Relaxed structures from a DFT study of Cl at the Σ7 (111) twist grain boundary in fcc Cu

They can include metastable forms and reference structures, such as a clean host or a free molecule. Learned potentials proposed many of the starting structures, and made any amorphous part.

A slab (ClCu273), relaxed in r2SCAN with the first 42 atoms held:
274
Lattice="10.0342 5.7932 0 -10.0342 5.7932 0 0 0 37.83" pbc="T T F"
Cu -1.196 1.985 16.758
Cu 1.238 2.7 16.771
Cu -3.12 3.577 16.845
Cu 3.57 3.576 16.845
Cu -7.377 4.401 16.824
Cu -0.688 4.401 16.824
Cu 6.002 4.401 16.824
Cu -5.055 5.263 16.818
Cu 1.634 5.263 16.818
Cu 8.324 5.262 16.818
Cu -9.389 6.02 16.764
Cu -2.7 6.02 16.764
Cu 3.989 6.02 16.764
Cu -6.956 6.858 16.823
Cu -0.267 6.858 16.823
Cu 6.422 6.858 16.823
Cu -4.541 7.778 16.758
Cu 2.148 7.778 16.758
Cu -2.107 8.493 16.771
Cu 4.583 8.493 16.771
Cu 0.225 9.37 16.845
Cu -6.488 5.548 18.933
Cu 0.201 5.548 18.933
Cu 6.891 5.547 18.933
Cu -1.233 1.346 19.019
Cu -3.642 2.269 18.954
Cu 3.047 2.269 18.954
Cu 0.613 3.101 19.006
Cu -1.733 3.868 18.957
Cu 4.956 3.868 18.957
Cu -4.057 4.72 18.957
Cu 2.633 4.72 18.957
Cu -8.827 6.426 19.011
Cu -2.138 6.426 19.011
Cu 4.552 6.426 19.011
Cu -4.577 7.139 19.019
Cu 2.112 7.139 19.019
Cu -0.297 8.062 18.954
Cu -2.732 8.894 19.006
Cu 3.957 8.894 19.006
Cu 1.612 9.661 18.957
Cu -0.712 10.513 18.957
Cu 0.217 1.639 6.511
Cu -4.084 2.467 6.512
Cu 2.606 2.467 6.512
Cu -1.695 3.294 6.512
Cu 4.995 3.294 6.512
Cu -5.995 4.122 6.512
Cu 0.695 4.122 6.512
Cu -3.606 4.949 6.512
Cu 3.083 4.949 6.512
Cu -7.906 5.777 6.512
Cu -1.217 5.777 6.513
Cu 5.473 5.777 6.512
Cu -5.518 6.605 6.512
Cu 1.172 6.605 6.512
Cu 7.861 6.605 6.512
Cu -3.128 7.432 6.512
Cu 3.561 7.432 6.511
Cu -0.739 8.26 6.513
Cu 1.65 9.088 6.512
Cu -2.65 9.915 6.513
Cu -0.261 10.743 6.512
Cu -0.739 0.534 8.554
Cu 1.649 1.361 8.554
Cu -2.651 2.189 8.555
Cu -0.262 3.016 8.554
Cu -4.562 3.844 8.555
Cu 2.128 3.844 8.555
Cu -2.173 4.671 8.555
Cu 4.517 4.671 8.555
Cu -6.473 5.499 8.556
Cu 0.216 5.499 8.556
Cu 6.905 5.499 8.556
Cu -4.084 6.327 8.554
Cu 2.606 6.327 8.553
Cu -1.695 7.155 8.554
Cu 4.994 7.155 8.553
Cu -5.996 7.982 8.555
Cu 0.693 7.982 8.555
Cu -3.607 8.81 8.554
Cu 3.083 8.809 8.553
Cu -1.217 9.638 8.555
Cu 1.172 10.464 8.555
Cu -1.216 1.911 10.609
Cu 1.174 2.74 10.61
Cu -3.127 3.566 10.613
Cu 3.563 3.566 10.613
Cu -7.426 4.393 10.612
Cu -0.737 4.393 10.611
Cu 5.953 4.393 10.612
Cu -5.037 5.223 10.611
Cu 1.653 5.223 10.611
Cu 8.342 5.223 10.611
Cu -9.338 6.049 10.609
Cu -2.648 6.049 10.61
Cu 4.041 6.049 10.609
Cu -6.951 6.877 10.612
Cu -0.261 6.877 10.612
Cu 6.428 6.877 10.612
Cu -4.561 7.705 10.609
Cu 2.129 7.705 10.609
Cu -2.17 8.533 10.61
Cu 4.519 8.533 10.609
Cu 0.218 9.36 10.613
Cu 0.221 1.64 12.667
Cu -4.082 2.47 12.677
Cu 2.607 2.47 12.677
Cu -1.691 3.293 12.676
Cu 4.999 3.293 12.676
Cu -5.986 4.126 12.673
Cu 0.703 4.127 12.673
Cu -3.599 4.951 12.677
Cu 3.091 4.951 12.677
Cu -7.902 5.774 12.674
Cu -1.213 5.774 12.674
Cu 5.477 5.774 12.674
Cu -5.517 6.609 12.673
Cu 1.172 6.609 12.673
Cu 7.862 6.609 12.673
Cu -3.124 7.434 12.667
Cu 3.566 7.434 12.667
Cu -0.737 8.264 12.677
Cu 1.654 9.086 12.676
Cu -2.641 9.92 12.673
Cu -0.254 10.745 12.677
Cu -0.742 0.544 14.724
Cu 1.656 1.351 14.727
Cu -2.657 2.195 14.746
Cu -0.239 3.027 14.724
Cu -4.546 3.859 14.749
Cu 2.144 3.859 14.749
Cu -2.158 4.66 14.746
Cu 4.532 4.66 14.746
Cu -6.466 5.504 14.738
Cu 0.223 5.504 14.738
Cu 6.913 5.504 14.738
Cu -4.086 6.337 14.724
Cu 2.603 6.337 14.724
Cu -1.689 7.145 14.727
Cu 5.001 7.145 14.727
Cu -6.002 7.988 14.746
Cu 0.687 7.988 14.746
Cu -3.584 8.82 14.724
Cu 3.105 8.82 14.724
Cu -1.201 9.652 14.749
Cu 1.187 10.453 14.746
Cu -3.145 3.611 21.039
Cu 3.544 3.612 21.04
Cu -5.528 4.454 21.031
Cu 1.161 4.454 21.032
Cu -7.916 5.258 21.03
Cu -1.226 5.258 21.031
Cu 5.463 5.258 21.03
Cu -6.029 6.921 21.034
Cu 0.66 6.921 21.034
Cu 7.35 6.921 21.034
Cu 0.199 9.405 21.041
Cu -2.184 10.247 21.03
Cu -0.267 0.296 21.055
Cu 1.631 1.972 21.053
Cu -0.766 2.779 21.052
Cu -3.611 6.089 21.055
Cu 3.078 6.09 21.053
Cu -1.714 7.765 21.053
Cu 4.975 7.766 21.053
Cu -4.111 8.571 21.053
Cu 2.577 8.572 21.052
Cu 0.198 1.677 23.114
Cu -2.196 2.502 23.106
Cu -4.581 3.337 23.106
Cu 2.108 3.337 23.107
Cu -6.968 4.161 23.104
Cu -0.277 4.159 23.104
Cu 6.411 4.159 23.102
Cu -2.665 4.984 23.107
Cu 4.023 4.986 23.107
Cu -5.061 5.818 23.104
Cu 1.631 5.82 23.104
Cu 8.319 5.817 23.104
Cu -7.451 6.641 23.107
Cu -0.762 6.641 23.107
Cu 5.928 6.641 23.104
Cu -3.149 7.47 23.114
Cu 3.541 7.471 23.112
Cu -5.542 8.295 23.107
Cu 1.149 8.296 23.108
Cu -1.238 9.131 23.107
Cu 0.68 10.779 23.108
Cu -1.238 1.397 25.172
Cu -3.628 2.226 25.17
Cu 3.06 2.225 25.176
Cu 0.675 3.052 25.175
Cu -1.713 3.877 25.172
Cu 4.972 3.88 25.17
Cu -4.105 4.71 25.169
Cu 2.585 4.71 25.17
Cu -6.495 5.537 25.175
Cu 0.198 5.535 25.17
Cu 6.884 5.535 25.169
Cu -8.883 6.363 25.178
Cu -2.197 6.361 25.173
Cu 4.495 6.364 25.172
Cu -4.586 7.191 25.176
Cu 2.107 7.195 25.175
Cu -0.285 8.022 25.171
Cu -2.675 8.847 25.175
Cu 4.019 8.849 25.171
Cu 1.63 9.675 25.174
Cu -0.76 10.503 25.169
Cu -0.285 0.291 27.24
Cu 1.626 1.944 27.248
Cu -0.76 2.767 27.243
Cu -3.154 3.603 27.231
Cu 3.534 3.601 27.239
Cu -5.543 4.432 27.239
Cu 1.152 4.424 27.24
Cu -7.929 5.26 27.247
Cu -1.239 5.255 27.229
Cu 5.446 5.257 27.233
Cu -3.64 6.084 27.242
Cu 3.057 6.084 27.233
Cu -6.024 6.913 27.247
Cu 0.669 6.916 27.229
Cu 7.359 6.912 27.233
Cu -1.723 7.739 27.23
Cu 4.969 7.741 27.234
Cu -4.118 8.568 27.243
Cu 2.585 8.576 27.243
Cu 0.194 9.403 27.24
Cu -2.197 10.223 27.231
Cu 0.202 1.656 29.319
Cu -2.198 2.495 29.287
Cu -4.585 3.319 29.288
Cu 2.112 3.309 29.317
Cu -0.286 4.149 29.284
Cu 6.407 4.149 29.287
Cu -6.971 4.162 29.318
Cu -2.674 4.978 29.282
Cu 4.017 4.979 29.288
Cu -5.078 5.802 29.317
Cu 1.624 5.803 29.283
Cu 8.313 5.804 29.288
Cu -7.452 6.631 29.331
Cu -0.763 6.631 29.282
Cu 5.926 6.631 29.292
Cu -3.152 7.459 29.285
Cu 3.536 7.457 29.288
Cu -5.554 8.283 29.318
Cu 1.148 8.286 29.284
Cu -1.24 9.113 29.283
Cu 0.677 10.783 29.317
Cu -1.261 1.39 31.33
Cu -3.627 2.213 31.332
Cu 0.645 3.077 31.32
Cu -1.721 3.873 31.328
Cu 4.985 3.889 31.33
Cu -4.088 4.686 31.327
Cu 2.585 4.721 31.328
Cu 0.193 5.535 31.328
Cu 6.88 5.527 31.332
Cu -2.187 6.351 31.328
Cu 4.497 6.356 31.333
Cu -4.541 7.188 31.32
Cu 2.105 7.177 31.329
Cu -0.29 8.004 31.327
Cu -2.669 8.839 31.329
Cu 4.026 8.817 31.331
Cu 1.612 9.624 31.32
Cu -0.781 10.482 31.328
Cu 3.077 2.261 31.397
Cu -6.464 5.489 31.397
Cu -8.932 6.345 31.398
Cl -7.45 6.628 33.223

A slab (ClCu272), relaxed in r2SCAN with the first 42 atoms held:
273
Lattice="10.0342 5.7932 0 -10.0342 5.7932 0 0 0 37.83" pbc="T T F"
Cu -1.196 1.985 16.758
Cu 1.238 2.7 16.771
Cu -3.12 3.577 16.845
Cu 3.57 3.576 16.845
Cu -7.377 4.401 16.824
Cu -0.688 4.401 16.824
Cu 6.002 4.401 16.824
Cu -5.055 5.263 16.818
Cu 1.634 5.263 16.818
Cu 8.324 5.262 16.818
Cu -9.389 6.02 16.764
Cu -2.7 6.02 16.764
Cu 3.989 6.02 16.764
Cu -6.956 6.858 16.823
Cu -0.267 6.858 16.823
Cu 6.422 6.858 16.823
Cu -4.541 7.778 16.758
Cu 2.148 7.778 16.758
Cu -2.107 8.493 16.771
Cu 4.583 8.493 16.771
Cu 0.225 9.37 16.845
Cu -6.488 5.548 18.933
Cu 0.201 5.548 18.933
Cu 6.891 5.547 18.933
Cu -1.233 1.346 19.019
Cu -3.642 2.269 18.954
Cu 3.047 2.269 18.954
Cu 0.613 3.101 19.006
Cu -1.733 3.868 18.957
Cu 4.956 3.868 18.957
Cu -4.057 4.72 18.957
Cu 2.633 4.72 18.957
Cu -8.827 6.426 19.011
Cu -2.138 6.426 19.011
Cu 4.552 6.426 19.011
Cu -4.577 7.139 19.019
Cu 2.112 7.139 19.019
Cu -0.297 8.062 18.954
Cu -2.732 8.894 19.006
Cu 3.957 8.894 19.006
Cu 1.612 9.661 18.957
Cu -0.712 10.513 18.957
Cl -9.387 6.064 4.761
Cu 0.215 1.697 6.457
Cu -4.087 2.47 6.519
Cu 2.629 2.514 6.544
Cu -1.716 3.317 6.526
Cu 4.994 3.297 6.521
Cu 0.694 4.148 6.52
Cu -3.613 4.954 6.521
Cu 3.085 4.967 6.518
Cu -1.225 5.78 6.521
Cu 5.463 5.777 6.524
Cu -5.494 6.616 6.55
Cu 1.167 6.596 6.515
Cu 7.821 6.614 6.542
Cu -3.128 7.431 6.518
Cu 3.564 7.431 6.52
Cu -0.749 8.238 6.522
Cu 1.655 9.039 6.544
Cu -2.677 9.905 6.527
Cu -0.284 10.694 6.458
Cu -5.976 4.105 6.551
Cu -0.723 0.533 8.528
Cu 1.653 1.346 8.519
Cu -0.252 2.992 8.519
Cu -6.501 5.507 8.524
Cu -1.196 9.662 8.523
Cu 1.182 10.482 8.521
Cu -2.651 2.192 8.562
Cu 2.121 3.842 8.561
Cu -4.564 3.851 8.571
Cu -2.173 4.676 8.568
Cu 4.516 4.674 8.568
Cu 0.213 5.506 8.565
Cu 6.909 5.499 8.564
Cu -4.088 6.326 8.569
Cu 2.605 6.326 8.565
Cu -1.702 7.158 8.565
Cu 4.992 7.157 8.568
Cu -6.007 7.975 8.557
Cu 0.69 7.99 8.561
Cu -3.608 8.81 8.569
Cu 3.077 8.823 8.556
Cu -1.215 1.911 10.606
Cu 1.173 2.737 10.607
Cu -3.128 3.567 10.617
Cu 3.563 3.567 10.616
Cu -7.43 4.397 10.604
Cu -0.733 4.383 10.601
Cu 5.956 4.398 10.616
Cu -5.045 5.227 10.615
Cu 1.652 5.218 10.614
Cu 8.345 5.229 10.609
Cu -9.337 6.05 10.594
Cu -2.649 6.052 10.618
Cu 4.04 6.051 10.621
Cu -6.954 6.877 10.604
Cu -0.261 6.883 10.613
Cu 6.429 6.879 10.618
Cu -4.563 7.708 10.614
Cu 2.127 7.706 10.611
Cu -2.161 8.548 10.602
Cu 4.512 8.535 10.615
Cu 0.218 9.365 10.611
Cu 0.221 1.64 12.661
Cu -4.084 2.472 12.678
Cu 2.607 2.47 12.675
Cu -1.691 3.293 12.677
Cu 5.001 3.295 12.677
Cu -5.989 4.129 12.674
Cu 0.702 4.124 12.675
Cu -3.6 4.951 12.677
Cu 3.09 4.95 12.682
Cu -7.902 5.775 12.667
Cu -1.21 5.771 12.666
Cu 5.478 5.775 12.678
Cu -5.519 6.611 12.673
Cu 1.172 6.606 12.672
Cu 7.863 6.611 12.675
Cu -3.12 7.439 12.663
Cu 3.565 7.435 12.672
Cu -0.735 8.265 12.679
Cu 1.655 9.087 12.674
Cu -2.639 9.922 12.676
Cu -0.252 10.747 12.671
Cu -0.74 0.544 14.723
Cu 1.656 1.352 14.724
Cu -2.657 2.196 14.746
Cu -0.239 3.025 14.724
Cu -4.546 3.861 14.75
Cu 2.143 3.859 14.75
Cu -2.158 4.663 14.745
Cu 4.532 4.661 14.747
Cu -6.468 5.506 14.739
Cu 0.223 5.505 14.739
Cu 6.913 5.506 14.74
Cu -4.085 6.34 14.721
Cu 2.602 6.338 14.725
Cu -1.688 7.145 14.724
Cu 5 7.146 14.728
Cu -6.001 7.989 14.745
Cu 0.689 7.988 14.745
Cu -3.583 8.821 14.726
Cu 3.105 8.822 14.725
Cu -1.2 9.654 14.748
Cu 1.187 10.455 14.743
Cu -3.145 3.612 21.04
Cu 3.545 3.611 21.04
Cu -5.528 4.455 21.031
Cu 1.161 4.454 21.031
Cu -7.916 5.258 21.03
Cu -1.226 5.258 21.03
Cu 5.463 5.258 21.03
Cu -6.028 6.922 21.034
Cu 0.661 6.922 21.034
Cu 7.35 6.922 21.034
Cu 0.2 9.405 21.041
Cu -2.183 10.247 21.032
Cu -0.267 0.297 21.054
Cu 1.63 1.973 21.053
Cu -0.767 2.779 21.053
Cu -3.611 6.091 21.054
Cu 3.078 6.09 21.055
Cu -1.714 7.767 21.053
Cu 4.976 7.767 21.053
Cu -4.111 8.573 21.053
Cu 2.578 8.573 21.053
Cu 0.197 1.679 23.114
Cu -2.196 2.504 23.108
Cu -4.581 3.339 23.108
Cu 2.109 3.339 23.108
Cu -6.967 4.161 23.104
Cu -0.278 4.161 23.104
Cu 6.412 4.161 23.104
Cu -2.665 4.986 23.108
Cu 4.024 4.986 23.108
Cu -5.059 5.819 23.105
Cu 1.63 5.819 23.105
Cu 8.319 5.819 23.105
Cu -7.451 6.643 23.104
Cu -0.761 6.642 23.104
Cu 5.928 6.642 23.104
Cu -3.148 7.472 23.114
Cu 3.542 7.472 23.114
Cu -5.541 8.297 23.108
Cu 1.149 8.297 23.108
Cu -1.236 9.132 23.108
Cu 0.679 10.78 23.107
Cu -1.238 1.4 25.175
Cu -3.628 2.228 25.172
Cu 3.061 2.228 25.172
Cu 0.674 3.056 25.174
Cu -1.715 3.882 25.173
Cu 4.975 3.882 25.173
Cu -4.104 4.712 25.173
Cu 2.585 4.712 25.173
Cu -6.494 5.538 25.171
Cu 0.196 5.538 25.172
Cu 6.885 5.538 25.171
Cu -8.883 6.365 25.175
Cu -2.193 6.365 25.174
Cu 4.496 6.365 25.174
Cu -4.583 7.194 25.175
Cu 2.106 7.193 25.175
Cu -0.283 8.021 25.173
Cu -2.671 8.849 25.175
Cu 4.019 8.849 25.175
Cu 1.63 9.675 25.173
Cu -0.759 10.505 25.172
Cu -0.286 0.295 27.239
Cu 1.625 1.95 27.239
Cu -0.763 2.777 27.239
Cu -3.153 3.605 27.238
Cu 3.537 3.605 27.238
Cu -5.542 4.433 27.238
Cu 1.148 4.433 27.238
Cu -7.931 5.26 27.238
Cu -1.241 5.26 27.238
Cu 5.448 5.26 27.238
Cu -3.63 6.088 27.239
Cu 3.059 6.088 27.24
Cu -6.02 6.915 27.238
Cu 0.669 6.915 27.239
Cu 7.359 6.915 27.238
Cu -1.719 7.743 27.239
Cu 4.97 7.743 27.239
Cu -4.108 8.57 27.239
Cu 2.581 8.571 27.24
Cu 0.192 9.398 27.238
Cu -2.197 10.226 27.238
Cu 0.194 1.669 29.298
Cu -2.195 2.496 29.297
Cu -4.584 3.324 29.297
Cu 2.105 3.324 29.297
Cu -6.973 4.152 29.298
Cu -0.284 4.152 29.298
Cu 6.406 4.151 29.297
Cu -2.673 4.979 29.298
Cu 4.016 4.979 29.297
Cu -5.062 5.807 29.298
Cu 1.627 5.807 29.298
Cu 8.317 5.807 29.297
Cu -7.451 6.634 29.297
Cu -0.762 6.634 29.298
Cu 5.928 6.634 29.297
Cu -3.151 7.462 29.299
Cu 3.538 7.462 29.299
Cu -5.54 8.289 29.297
Cu 1.149 8.289 29.298
Cu -1.239 9.117 29.297
Cu 0.672 10.772 29.297
Cu -1.238 1.392 31.34
Cu -3.627 2.219 31.339
Cu 3.063 2.219 31.339
Cu 0.674 3.047 31.34
Cu -1.716 3.874 31.34
Cu 4.974 3.874 31.339
Cu -4.105 4.702 31.34
Cu 2.585 4.702 31.34
Cu -6.494 5.53 31.34
Cu 0.196 5.53 31.34
Cu 6.885 5.529 31.339
Cu -8.883 6.357 31.34
Cu -2.193 6.357 31.34
Cu 4.496 6.357 31.339
Cu -4.583 7.185 31.34
Cu 2.107 7.185 31.34
Cu -0.282 8.012 31.34
Cu -2.671 8.84 31.34
Cu 4.018 8.84 31.34
Cu 1.629 9.668 31.34
Cu -0.76 10.495 31.339
